Relaxed structures from a DFT study of Pt(MeCp)Me3 adsorbed on bare β-Ga2O3(010)

They can include metastable forms and reference structures, such as a clean host or a free molecule. Learned potentials proposed many of the starting structures, and made any amorphous part.

A slab (C9Ga48H16O72Pt), relaxed in r2SCAN+rVV10 with the first 40 atoms held:
146
Lattice="11.595 0 0 -2.9132 11.8541 0 0 0 29" pbc="T T F"
O 1.456 0.069 5.014
O 7.253 0.069 5.014
O 1.499 3.641 5.036
O 7.296 3.641 5.036
O 4.134 3.983 5
O 9.931 3.983 5
O -1.263 7.878 5.001
O 4.535 7.878 5.001
O 1.372 8.219 5.035
O 7.17 8.219 5.035
O 1.415 11.791 5.014
O 7.213 11.791 5.014
Ga 1.415 1.8 5.404
Ga 7.213 1.8 5.404
Ga -0.049 4.481 5.366
Ga 5.748 4.481 5.366
Ga 2.92 7.38 5.366
Ga 8.718 7.38 5.366
Ga 1.456 10.06 5.404
Ga 7.253 10.06 5.404
Ga 4.34 0.983 6.488
Ga 10.137 0.983 6.488
Ga 3.006 4.064 6.47
Ga 8.803 4.064 6.47
Ga -0.135 7.796 6.471
Ga 5.663 7.796 6.471
Ga -1.469 10.877 6.488
Ga 4.329 10.877 6.488
O 0.099 5.854 6.574
O 5.896 5.854 6.574
O 2.772 6.006 6.574
O 8.57 6.006 6.574
O 0.068 2.008 6.723
O 5.866 2.008 6.723
O 2.818 2.07 6.684
O 8.616 2.07 6.684
O 0.053 9.79 6.684
O 5.85 9.79 6.684
O 2.803 9.852 6.723
O 8.6 9.852 6.723
O 9.978 4.072 8.05
O 1.493 0.006 8.091
O 10.099 0.033 8.13
O 1.546 3.874 8.139
O 7.356 3.875 8.118
O 4.182 4.069 8.056
O -1.317 7.797 8.054
O 4.48 7.784 8.059
O 1.31 7.985 8.13
O 7.102 7.986 8.119
O 1.377 11.847 8.075
O 4.378 11.843 8.094
Ga 7.134 1.897 8.245
Ga -0.002 4.92 8.188
Ga 5.803 4.913 8.191
Ga 2.862 6.932 8.192
Ga 8.657 6.95 8.19
Ga 1.547 9.95 8.238
Ga 7.342 9.977 8.24
Ga 1.314 1.908 8.265
Ga 3.003 3.999 9.548
Ga 8.785 4.027 9.535
Ga -0.143 7.85 9.545
Ga 5.676 7.818 9.54
Ga 4.322 1.018 9.569
O 2.778 2.058 9.641
Ga 4.351 10.84 9.611
Ga -1.459 10.882 9.616
Ga 10.105 1.007 9.704
O 5.945 1.85 9.736
O 8.555 2.045 9.669
O 0.045 5.947 9.689
O 2.826 5.908 9.698
O 5.806 5.905 9.714
O 8.617 5.94 9.695
O 0.09 9.819 9.685
O 5.91 9.801 9.673
O 2.729 9.991 9.729
O 8.543 9.976 9.724
O 0.148 1.837 9.788
O 10.054 3.959 11.008
O 4.407 7.939 11.046
O 1.469 3.843 11.147
O 4.238 3.882 11.108
O 7.302 3.861 11.093
O -1.395 7.921 11.083
O 1.353 7.999 11.094
O 7.145 7.962 11.097
O 4.201 0.072 11.185
O 4.443 11.762 11.237
O 10.061 0.026 11.286
Ga 7.148 1.866 11.328
Ga 5.776 4.917 11.315
Ga -0.034 4.963 11.269
Ga 2.884 6.923 11.269
Ga 8.672 6.878 11.319
Ga 1.552 9.994 11.304
Ga 7.338 9.954 11.282
O -1.407 11.779 11.277
Ga 1.196 1.873 11.417
Ga 4.335 1.481 12.342
Ga 2.873 4.142 12.402
Ga 8.747 4.068 12.353
Ga -0.03 7.716 12.38
Ga 5.734 7.694 12.373
Ga -1.519 10.312 12.376
Ga 4.283 10.402 12.456
O 8.619 2.25 12.678
O 2.901 5.895 12.741
O 5.946 1.955 12.765
O 2.762 2.25 12.76
O 8.695 5.803 12.777
O 0.001 5.985 12.771
O 5.8 5.972 12.785
O 0.039 9.54 12.791
O 5.811 9.515 12.782
O 8.477 9.769 12.753
O 2.658 9.899 12.784
Ga 10.041 1.063 12.856
O 0.032 1.994 12.892
H 1.169 4.551 13.785
H 7.051 10.798 14.014
H 7.159 0.644 14.12
C 7.062 11.77 14.519
H -1.051 4.279 14.623
H 2.611 3.873 14.729
C 1.532 4.078 14.701
H 4.275 10.836 14.831
C 7.421 0.044 15.002
Pt 0.563 2.327 15.03
H 9.666 2.799 15.218
H -2.385 11.496 15.156
C 11.179 0.141 15.354
C 8.845 0.195 15.394
C 10.524 3.464 15.351
H 1.34 4.817 15.481
H 6.741 0.364 15.794
H 10.539 3.866 16.363
C 10.731 0.49 16.626
C 9.316 0.577 16.629
C 1.27 2.523 16.927
H 2.039 3.294 16.983
H 1.715 1.562 17.207
H 11.352 0.631 17.497
H 8.708 0.876 17.472
H 0.486 2.765 17.646

A slab (C9Ga48H16O72Pt), relaxed in r2SCAN+rVV10 with the first 40 atoms held:
146
Lattice="11.595 0 0 -2.9132 11.8541 0 0 0 29" pbc="T T F"
O 1.456 0.069 5.014
O 7.253 0.069 5.014
O 1.499 3.641 5.036
O 7.296 3.641 5.036
O 4.134 3.983 5
O 9.931 3.983 5
O -1.263 7.878 5.001
O 4.535 7.878 5.001
O 1.372 8.219 5.035
O 7.17 8.219 5.035
O 1.415 11.791 5.014
O 7.213 11.791 5.014
Ga 1.415 1.8 5.404
Ga 7.213 1.8 5.404
Ga -0.049 4.481 5.366
Ga 5.748 4.481 5.366
Ga 2.92 7.38 5.366
Ga 8.718 7.38 5.366
Ga 1.456 10.06 5.404
Ga 7.253 10.06 5.404
Ga 4.34 0.983 6.488
Ga 10.137 0.983 6.488
Ga 3.006 4.064 6.47
Ga 8.803 4.064 6.47
Ga -0.135 7.796 6.471
Ga 5.663 7.796 6.471
Ga -1.469 10.877 6.488
Ga 4.329 10.877 6.488
O 0.099 5.854 6.574
O 5.896 5.854 6.574
O 2.772 6.006 6.574
O 8.57 6.006 6.574
O 0.068 2.008 6.723
O 5.866 2.008 6.723
O 2.818 2.07 6.684
O 8.616 2.07 6.684
O 0.053 9.79 6.684
O 5.85 9.79 6.684
O 2.803 9.852 6.723
O 8.6 9.852 6.723
O 1.486 0.004 8.083
O 4.284 0.038 8.13
O 7.297 0.002 8.087
O 10.094 0.003 8.088
O 1.562 3.872 8.137
O 7.356 3.878 8.128
O 4.185 4.075 8.051
O 9.984 4.064 8.059
O -1.32 7.782 8.051
O 4.488 7.786 8.06
O 1.309 7.987 8.108
O 7.115 7.978 8.137
Ga 1.324 1.905 8.242
Ga 7.119 1.907 8.247
Ga 0.006 4.912 8.187
Ga 5.807 4.921 8.195
Ga 2.861 6.949 8.188
Ga 8.663 6.921 8.203
Ga 1.543 9.981 8.238
Ga 7.341 9.952 8.244
Ga 3.012 4.037 9.54
Ga -0.122 7.832 9.527
Ga 5.671 7.833 9.55
Ga 10.109 1.014 9.598
O 8.569 2.053 9.645
Ga 8.806 3.99 9.559
O 0.107 9.802 9.642
Ga -1.447 10.826 9.578
Ga 4.352 10.864 9.605
Ga 4.307 0.999 9.713
O 0.136 1.863 9.745
O 5.924 1.863 9.726
O 2.751 2.059 9.707
O 0.029 5.919 9.698
O 2.814 5.94 9.698
O 5.854 5.926 9.711
O 8.64 5.898 9.712
O 5.901 9.81 9.679
O 2.739 10 9.725
O 8.521 10.003 9.737
O 4.248 3.972 11.031
O -1.413 7.943 11.024
O 7.306 3.821 11.14
O 10.077 3.872 11.11
O 4.419 7.934 11.069
O 1.357 8.002 11.068
O 7.174 7.994 11.121
O 10.017 0.083 11.22
O 1.486 3.839 11.169
O -1.316 11.783 11.174
O 4.423 11.79 11.242
O 4.253 0.064 11.308
Ga 1.369 1.859 11.269
Ga 5.796 4.936 11.31
Ga -0.015 4.955 11.296
Ga 2.88 6.924 11.297
Ga 8.687 6.89 11.304
Ga 1.551 10.003 11.296
Ga 7.361 9.986 11.33
Ga 6.939 1.864 11.36
Ga -0.064 7.761 12.33
Ga 2.97 4.138 12.385
Ga 8.707 4.103 12.413
Ga 5.764 7.711 12.386
Ga 4.299 10.367 12.397
Ga -1.497 10.469 12.427
Ga 10.152 1.422 12.455
O -0.045 6.048 12.736
O 0.033 9.569 12.704
O 0.27 1.623 12.832
O 5.849 2.011 12.789
O 8.663 5.842 12.776
O 2.86 5.876 12.767
O 5.794 5.984 12.786
O 5.851 9.553 12.768
O 2.701 9.81 12.76
O 8.488 9.954 12.805
Ga 4.312 1.119 12.925
O 8.667 2.301 12.893
O 2.828 2.357 12.888
H -0.272 3.918 13.864
H 1.259 10.849 13.966
H 1.304 4.719 14.085
C 0.609 3.988 14.503
C 0.964 11.782 14.471
H -1.276 11.232 14.56
Pt 1.415 2.142 14.656
C -0.408 11.691 15.039
H 0.3 4.351 15.484
C 4.724 0.124 15.644
H 5.794 0.279 15.593
H 10.605 2.361 15.607
H 11.258 0.733 15.899
C -0.11 1.801 15.934
H 3.641 2.567 15.878
C 2.62 2.886 16.103
H 2.575 3.977 16.099
C -0.305 11.676 16.425
C 3.972 0.069 16.779
H 0.116 2.09 16.961
H -2.261 10.964 16.96
H 2.352 2.527 17.098
C -1.36 11.361 17.423
H 4.33 0.169 17.795
H 1.278 0.387 18.009
H -0.981 10.618 18.128

A slab (C9Ga48H16O72Pt), relaxed in r2SCAN+rVV10 with the first 40 atoms held:
146
Lattice="11.595 0 0 -2.9132 11.8541 0 0 0 29" pbc="T T F"
O 1.456 0.069 5.014
O 7.253 0.069 5.014
O 1.499 3.641 5.036
O 7.296 3.641 5.036
O 4.134 3.983 5
O 9.931 3.983 5
O -1.263 7.878 5.001
O 4.535 7.878 5.001
O 1.372 8.219 5.035
O 7.17 8.219 5.035
O 1.415 11.791 5.014
O 7.213 11.791 5.014
Ga 1.415 1.8 5.404
Ga 7.213 1.8 5.404
Ga -0.049 4.481 5.366
Ga 5.748 4.481 5.366
Ga 2.92 7.38 5.366
Ga 8.718 7.38 5.366
Ga 1.456 10.06 5.404
Ga 7.253 10.06 5.404
Ga 4.34 0.983 6.488
Ga 10.137 0.983 6.488
Ga 3.006 4.064 6.47
Ga 8.803 4.064 6.47
Ga -0.135 7.796 6.471
Ga 5.663 7.796 6.471
Ga -1.469 10.877 6.488
Ga 4.329 10.877 6.488
O 0.099 5.854 6.574
O 5.896 5.854 6.574
O 2.772 6.006 6.574
O 8.57 6.006 6.574
O 0.068 2.008 6.723
O 5.866 2.008 6.723
O 2.818 2.07 6.684
O 8.616 2.07 6.684
O 0.053 9.79 6.684
O 5.85 9.79 6.684
O 2.803 9.852 6.723
O 8.6 9.852 6.723
O 9.983 4.069 8.05
O 4.29 0.007 8.088
O 7.291 -0.001 8.089
O 10.088 0.014 8.103
O 1.566 3.877 8.121
O 7.356 3.874 8.127
O 4.189 4.07 8.058
O -1.312 7.79 8.052
O 4.483 7.789 8.061
O 1.316 7.986 8.129
O 7.106 7.983 8.122
O -1.42 11.844 8.107
Ga 1.328 1.897 8.235
Ga 7.124 1.904 8.247
Ga 0.008 4.913 8.189
Ga 5.807 4.923 8.195
Ga 2.865 6.938 8.196
Ga 8.662 6.947 8.19
Ga 1.545 9.956 8.249
Ga 7.342 9.96 8.241
Ga 3.003 4.028 9.544
Ga 8.801 4.026 9.539
Ga -0.128 7.836 9.542
Ga 5.669 7.836 9.55
Ga 4.319 1.013 9.6
Ga 10.116 1.008 9.635
Ga -1.446 10.848 9.643
Ga 4.351 10.846 9.602
O 0.13 1.88 9.716
O 5.944 1.852 9.743
O 8.564 2.049 9.68
O 2.765 2.061 9.67
O 0.064 5.931 9.69
O 2.852 5.935 9.716
O 5.824 5.927 9.712
O 8.613 5.93 9.693
O 0.107 9.811 9.679
O 5.904 9.8 9.668
O 2.725 10.011 9.746
O 8.535 9.985 9.724
O 10.063 3.97 11.037
O -1.383 7.885 11.041
O 1.515 3.881 11.107
O 4.269 3.907 11.077
O 7.31 3.858 11.108
O 4.411 7.95 11.085
O 1.365 8.002 11.116
O 7.161 7.98 11.109
O 10.054 0.044 11.246
O 4.214 0.096 11.229
O -1.379 11.824 11.244
O 4.461 11.771 11.229
Ga 1.276 1.905 11.287
Ga 7.137 1.862 11.329
Ga 5.795 4.942 11.308
Ga -0.009 4.977 11.299
Ga 2.882 6.924 11.314
Ga 8.684 6.89 11.303
Ga 1.537 9.999 11.34
Ga 7.405 9.956 11.314
Ga 4.377 1.496 12.4
Ga 2.921 4.149 12.378
Ga 8.737 4.12 12.361
Ga -0.065 7.749 12.373
Ga 5.764 7.717 12.392
Ga 4.31 10.371 12.409
Ga 10.161 1.317 12.564
Ga -1.469 10.576 12.602
O 0.153 2.025 12.749
O 8.645 2.292 12.742
O 0.04 9.582 12.735
O 5.999 1.948 12.8
O 2.833 2.325 12.807
O 8.67 5.846 12.784
O 2.881 5.872 12.79
O 0.009 6.014 12.786
O 5.793 5.986 12.787
O 5.855 9.545 12.798
O 8.539 9.848 12.758
O 2.686 9.923 12.8
H 1.287 0.444 13.858
H 7.642 11.496 13.977
H 9.541 1.069 14.643
H 0.484 3.596 14.84
H -1.733 10.659 14.786
C -1.464 11.719 14.789
C 10.17 0.192 14.856
H 3.095 2.502 15.131
H -0.429 11.83 15.117
H 6.591 11.328 15.34
C 0.427 3.129 15.812
Pt 0.125 0.833 16.072
C 2.966 2.719 16.192
H 9.832 3.144 16.247
H 8.359 10.067 16.269
H 3.34 3.732 16.368
C 1.532 2.633 16.577
C 10.835 2.89 16.559
H 3.578 2.029 16.773
C 8.608 10.842 16.993
H -2.048 10.588 17.486
H 7.809 10.908 17.732
C 1.014 2.074 17.779
C -0.413 2.231 17.772
H 1.603 1.629 18.566
H 10.501 1.936 18.555
